Relaxed crystal structures

CsBiNb2O7 (Pmc21), relaxed in r2SCAN:
{"group": "Pmc2_1", "cell": {"a": 11.539, "b": 5.417, "c": 5.495}, "sites": [["Cs", "2a", 0, 0.2426, 0], ["Bi", "2b", 0.5, 0.223, 0.0585], ["Nb", "4c", 0.2932, 0.2543, 0.4933], ["O", "2b", 0.5, 0.1773, 0.4547], ["O", "4c", 0.1409, 0.2752, 0.4968], ["O", "4c", 0.3169, 0.0547, 0.1737], ["O", "4c", 0.3409, 0.4664, 0.7626]]}
